Relaxed point defects in Ge2SiBe3As6 (Pna21)

Each is one defect in a periodic cell, named by the atoms that it adds and removes. Nearby atoms may have rearranged, and its site needn't be the most stable one. Unless it was free, the lattice is the bulk crystal's, which may come from another functional.

One interstitial H atom (As48Be24Ge16HSi8, charge +1), loosely relaxed in r2SCAN+rVV10:
97
Lattice="-6.5453 0 6.2533 -6.5453 0 -6.2533 0 -22.6478 0" pbc="T T T"
As -6.073 -18.121 -4.03
As -5.906 -14.228 -3.989
As -6.063 -10.413 -4.018
As -6.007 -2.969 -4.009
H -7.223 -13.386 -3.878
As -5.957 -21.626 -3.825
As -5.955 -6.541 -3.822
Be -3.837 -21.729 -3.143
Be -7.15 -19.868 -3.134
Ge -3.832 -17.978 -3.13
Ge -7.136 -16.17 -3.123
Be -3.813 -14.097 -3.083
Ge -3.805 -10.333 -3.127
Si -7.093 -8.476 -3.135
Be -3.824 -6.585 -3.129
Be -7.102 -4.73 -3.135
Si -3.824 -2.832 -3.145
Ge -7.102 -0.99 -3.129
Be -7.156 -12.068 -3.049
As -10.282 -21.779 -0.883
As -3.738 -21.778 -0.885
As -7.088 -19.717 -0.885
As -10.333 -14.296 -0.897
As -3.806 -14.283 -0.858
As -10.279 -6.717 -0.882
As -3.735 -6.715 -0.882
As -7.01 -4.61 -0.887
As -7.003 -12.21 -0.841
As -7.131 -8.615 -0.77
As -10.414 -2.715 -0.777
As -3.869 -2.714 -0.777
As -10.406 -17.885 -0.7
As -3.86 -17.886 -0.694
As -7.128 -16.135 -0.684
As -10.408 -10.261 -0.686
As -3.864 -10.263 -0.694
As -7.147 -1.068 -0.695
Si -12.544 -14.201 -0.133
Ge -12.544 -21.709 -0.005
Ge -5.999 -21.704 -0.003
Si -9.273 -19.84 -0.025
Si -2.73 -19.841 -0.021
Be -12.54 -17.961 -0.028
Be -5.993 -17.956 -0.014
Be -9.274 -16.073 -0.014
Be -2.721 -16.073 -0.02
Si -6.001 -14.176 -0.022
Ge -9.285 -12.289 -0.004
Ge -2.727 -12.279 -0.005
Be -12.527 -10.384 -0.021
Be -5.98 -10.38 -0.005
Be -9.223 -8.484 -0.007
Be -2.68 -8.485 -0.011
Ge -12.531 -6.62 -0.009
Ge -5.986 -6.616 -0.007
Ge -9.26 -4.7 -0.007
Ge -2.716 -4.698 -0.008
Be -12.504 -2.84 -0.01
Be -5.958 -2.837 -0.009
Be -9.264 -0.943 -0.015
Be -2.719 -0.943 -0.015
As -6.106 -18.062 2.231
As -9.405 -15.933 2.234
As -2.816 -15.947 2.227
As -9.276 -8.351 2.247
As -2.729 -8.35 2.245
As -6.009 -2.962 2.246
As -9.362 -0.89 2.243
As -2.816 -0.891 2.243
As -9.226 -19.955 2.345
As -2.698 -19.949 2.348
As -5.961 -14.053 2.346
As -6.088 -10.437 2.254
As -5.951 -21.613 2.428
As -9.209 -12.353 2.433
As -2.718 -12.351 2.435
As -5.955 -6.544 2.433
As -9.232 -4.778 2.432
As -2.688 -4.776 2.431
Be -3.836 -21.732 3.112
Be -7.138 -19.847 3.114
Ge -3.851 -17.96 3.113
Ge -7.133 -16.045 3.091
Be -3.854 -14.169 3.106
Be -7.084 -12.26 3.113
Ge -3.833 -10.31 3.135
Si -7.092 -8.484 3.113
Be -3.823 -6.583 3.125
Be -7.099 -4.728 3.117
Si -3.826 -2.83 3.109
Ge -7.1 -0.979 3.122
As -7.091 -19.723 5.368
As -6.998 -12.208 5.385
As -7.011 -4.613 5.365
As -7.144 -16.15 5.525
As -7.136 -8.614 5.479
As -7.148 -1.07 5.556

One interstitial H atom (As48Be24Ge16HSi8, charge -1), loosely relaxed in r2SCAN+rVV10:
97
Lattice="-6.5453 0 6.2533 -6.5453 0 -6.2533 0 -22.6478 0" pbc="T T T"
As -6.09 -18.017 -4.012
As -6.098 -10.438 -3.999
As -6.021 -2.945 -4.019
As -5.974 -14.037 -3.88
As -5.956 -21.586 -3.832
As -5.976 -6.539 -3.823
Be -7.14 -19.801 -3.154
Si -3.831 -2.809 -3.162
Be -3.832 -21.698 -3.116
Ge -3.864 -17.904 -3.081
Ge -7.132 -16.032 -3.11
Be -3.874 -14.148 -3.122
Be -7.113 -12.256 -3.128
Ge -3.83 -10.357 -3.124
Si -7.106 -8.491 -3.145
Be -3.838 -6.589 -3.135
Be -7.112 -4.714 -3.146
Ge -7.104 -0.95 -3.136
As -10.35 -21.828 -0.938
As -3.722 -21.775 -0.867
As -7.032 -19.652 -0.915
As -10.369 -14.315 -0.862
As -3.823 -14.289 -0.863
As -7.016 -12.21 -0.865
As -10.301 -6.739 -0.886
As -3.749 -6.721 -0.884
As -7.026 -4.604 -0.892
As -7.15 -8.613 -0.775
As -10.419 -2.738 -0.79
As -3.889 -2.708 -0.79
As -7.151 -16.102 -0.666
As -10.423 -10.289 -0.685
As -3.881 -10.278 -0.686
As -7.16 -1.031 -0.71
As -10.317 -18.024 -0.626
As -3.865 -17.845 -0.647
Ge -12.563 -21.677 -0.015
Ge -6.001 -21.651 -0.02
Si -2.734 -19.812 -0.004
Be -12.469 -17.922 -0.007
Be -5.991 -17.905 0.02
Be -9.302 -16.116 0.007
Be -2.714 -16.05 0.027
Si -12.554 -14.163 0.002
Si -6.014 -14.159 0.003
Ge -9.285 -12.318 0.003
Ge -2.736 -12.302 0.006
Be -12.547 -10.394 -0.009
Be -6.004 -10.392 -0.009
Be -9.247 -8.508 -0.007
Be -2.702 -8.498 -0.009
Ge -12.556 -6.621 -0.013
Ge -6.005 -6.616 -0.013
Ge -9.279 -4.721 -0.018
Ge -2.736 -4.694 -0.018
Be -12.514 -2.823 -0.023
Be -5.984 -2.813 -0.025
Be -9.296 -0.939 -0.043
Be -2.719 -0.946 -0.026
Si -9.066 -20.171 0.141
H -8.348 -21.396 0.763
As -9.295 -8.363 2.25
As -2.75 -8.37 2.25
As -6.029 -2.939 2.234
As -9.381 -0.86 2.219
As -2.82 -0.889 2.229
As -6.084 -18.039 2.271
As -9.371 -15.914 2.256
As -2.835 -15.936 2.27
As -6.098 -10.439 2.255
As -5.96 -21.567 2.415
As -9.263 -19.883 2.446
As -2.7 -19.924 2.362
As -5.974 -14.036 2.372
As -9.235 -12.374 2.443
As -2.69 -12.381 2.445
As -5.975 -6.538 2.431
As -9.25 -4.775 2.426
As -2.705 -4.778 2.424
Be -3.851 -21.715 3.083
Ge -7.123 -16.036 3.141
Be -3.878 -14.16 3.134
Be -7.114 -12.256 3.125
Ge -3.831 -10.364 3.132
Si -7.106 -8.491 3.108
Be -3.838 -6.596 3.116
Be -7.112 -4.714 3.106
Si -3.839 -2.824 3.093
Ge -7.114 -0.933 3.103
Be -7.156 -19.805 3.155
Ge -3.844 -17.948 3.207
As -7.089 -19.67 5.403
As -7.014 -12.212 5.388
As -7.025 -4.603 5.36
As -7.152 -8.618 5.478
As -7.158 -1.059 5.542
As -7.124 -16.118 5.586

One interstitial H atom (As48Be24Ge16HSi8, atomic moments summing to 0.4 μB), relaxed in r2SCAN+rVV10:
97
Lattice="-6.5453 0 6.2533 -6.5453 0 -6.2533 0 -22.6478 0" pbc="T T T"
As -6.064 -18.109 -4.027
As -5.857 -14.215 -3.977
As -6.081 -10.426 -4.009
As -6.009 -2.971 -4.01
H -7.312 -13.411 -3.93
As -5.94 -21.626 -3.825
As -5.972 -6.548 -3.818
Be -3.82 -21.722 -3.144
Be -7.126 -19.865 -3.14
Ge -3.821 -17.956 -3.139
Ge -7.113 -16.137 -3.129
Be -3.776 -14.119 -3.076
Be -7.159 -12.125 -3.08
Ge -3.817 -10.343 -3.126
Si -7.112 -8.487 -3.135
Be -3.841 -6.584 -3.126
Be -7.107 -4.732 -3.135
Si -3.826 -2.828 -3.144
Ge -7.097 -0.986 -3.133
As -10.275 -21.778 -0.885
As -3.73 -21.777 -0.886
As -7.082 -19.714 -0.889
As -10.329 -14.301 -0.902
As -3.796 -14.291 -0.855
As -7.004 -12.223 -0.86
As -10.288 -6.722 -0.882
As -3.745 -6.719 -0.881
As -7.018 -4.613 -0.885
As -7.148 -8.617 -0.768
As -10.416 -2.712 -0.776
As -3.87 -2.712 -0.774
As -10.399 -17.882 -0.701
As -3.851 -17.883 -0.696
As -7.12 -16.133 -0.681
As -10.425 -10.256 -0.687
As -3.878 -10.264 -0.683
As -7.145 -1.063 -0.697
Si -12.524 -14.201 -0.098
Ge -12.539 -21.7 -0.005
Ge -5.995 -21.697 -0.005
Si -9.266 -19.834 -0.027
Si -2.719 -19.837 -0.023
Be -5.98 -17.954 -0.012
Be -12.532 -17.949 -0.025
Be -9.268 -16.064 -0.012
Be -2.711 -16.068 -0.013
Si -5.994 -14.173 -0.019
Ge -9.283 -12.289 -0.014
Ge -2.724 -12.284 0.003
Be -12.539 -10.394 -0.015
Be -5.997 -10.389 -0.006
Be -9.239 -8.487 0.002
Be -2.694 -8.486 -0.002
Ge -12.543 -6.626 -0.006
Ge -5.998 -6.624 -0.004
Ge -9.27 -4.704 -0.005
Ge -2.724 -4.704 -0.003
Be -12.508 -2.839 -0.013
Be -5.962 -2.838 -0.012
Be -9.264 -0.941 -0.015
Be -2.719 -0.941 -0.016
As -6.061 -18.074 2.231
As -9.39 -15.913 2.227
As -2.814 -15.932 2.227
As -6.009 -2.965 2.244
As -9.36 -0.887 2.244
As -2.815 -0.888 2.242
As -2.667 -19.965 2.343
As -9.213 -19.948 2.343
As -5.955 -14.047 2.345
As -6.121 -10.42 2.257
As -9.303 -8.339 2.252
As -2.745 -8.336 2.25
As -5.944 -21.612 2.428
As -9.205 -12.363 2.426
As -2.715 -12.354 2.446
As -5.97 -6.546 2.437
As -9.24 -4.777 2.437
As -2.695 -4.775 2.439
Be -3.826 -21.727 3.109
Be -7.123 -19.839 3.109
Ge -3.817 -17.967 3.108
Ge -7.11 -16.062 3.087
Be -3.856 -14.168 3.107
Be -7.09 -12.262 3.116
Ge -3.865 -10.307 3.123
Si -7.124 -8.48 3.117
Be -3.835 -6.583 3.127
Be -7.105 -4.728 3.118
Si -3.827 -2.827 3.108
Ge -7.095 -0.978 3.12
As -7.082 -19.716 5.364
As -7.002 -12.223 5.39
As -7.018 -4.614 5.368
As -7.129 -16.137 5.532
As -7.15 -8.619 5.484
As -7.145 -1.064 5.556
